Relaxed crystal structures

CrTi4S8 (C2/m), relaxed in r2SCAN:
{"group": "C2/m", "cell": {"a": 11.601, "b": 6.857, "c": 8.206, "beta": 134.04}, "sites": [["Cr", "2a", 0, 0, 0], ["Ti", "4h", 0, 0.262, 0.5], ["Ti", "4i", 0.2621, 0, 0.0062], ["S", "4i", 0.0308, 0, 0.3255], ["S", "4i", 0.4568, 0, 0.666], ["S", "8j", 0.2088, 0.2438, 0.1684]]}

FeTi4S8 (C2/m), relaxed in r2SCAN:
{"group": "C2/m", "cell": {"a": 11.509, "b": 6.867, "c": 8.22, "beta": 133.81}, "sites": [["Fe", "2a", 0, 0, 0], ["Ti", "4h", 0, 0.2598, 0.5], ["Ti", "4i", 0.2551, 0, 0.0065], ["S", "4i", 0.0357, 0, 0.3311], ["S", "4i", 0.459, 0, 0.6675], ["S", "8j", 0.2091, 0.2482, 0.1684]]}

Ti3Fe5P4 (Pm), relaxed in r2SCAN:
{"group": "Pm", "cell": {"a": 6, "b": 3.522, "c": 6.914, "beta": 91.83}, "sites": [["Ti", "1a", 0, 0, 0], ["Ti", "1a", 0.4959, 0, 0.8483], ["Ti", "1b", 0.5548, 0.5, 0.4867], ["Fe", "1a", 0.3829, 0, 0.2266], ["Fe", "1a", 0.8883, 0, 0.6058], ["Fe", "1b", 0.0582, 0.5, 0.3303], ["Fe", "1b", 0.1662, 0.5, 0.7283], ["Fe", "1b", 0.673, 0.5, 0.1131], ["P", "1a", 0.2595, 0, 0.5266], ["P", "1a", 0.7559, 0, 0.2911], ["P", "1b", 0.3026, 0.5, 0.0515], ["P", "1b", 0.788, 0.5, 0.8071]]}

CoFeTi4S8 (P-1), relaxed in r2SCAN:
{"group": "P-1", "cell": {"a": 5.959, "b": 6.676, "c": 6.845, "alpha": 75.15, "beta": 90.02, "gamma": 63.37}, "sites": [["Co", "1a", 0, 0, 0], ["Fe", "1b", 0, 0, 0.5], ["Ti", "2i", 0.2693, 0.4902, 0.6276], ["Ti", "2i", 0.2674, 0.4907, 0.1269], ["S", "2i", 0.0375, 0.2553, 0.688], ["S", "2i", 0.0377, 0.2542, 0.1848], ["S", "2i", 0.4498, 0.7588, 0.5603], ["S", "2i", 0.4476, 0.759, 0.0602]]}

Rb3FeS3 (Cmce), relaxed in r2SCAN:
{"group": "Cmce", "cell": {"a": 18.974, "b": 6.989, "c": 13.01}, "sites": [["Rb", "8f", 0, 0.1336, 0.1776], ["Rb", "16g", 0.1776, 0.1548, 0.8728], ["Fe", "8d", 0.4214, 0, 0], ["S", "8f", 0, 0.2112, 0.4283], ["S", "16g", 0.1465, 0.1471, 0.6182]]}

FeNb3S6 (P6322), relaxed in r2SCAN:
{"group": "P6_322", "cell": {"a": 5.805, "c": 12.242}, "sites": [["Fe", "2c", "1/3", "2/3", 0.25], ["Nb", "2a", 0, 0, 0], ["Nb", "4f", "1/3", "2/3", 0.5021], ["S", "12i", -0.001, 0.3321, 0.6275]]}
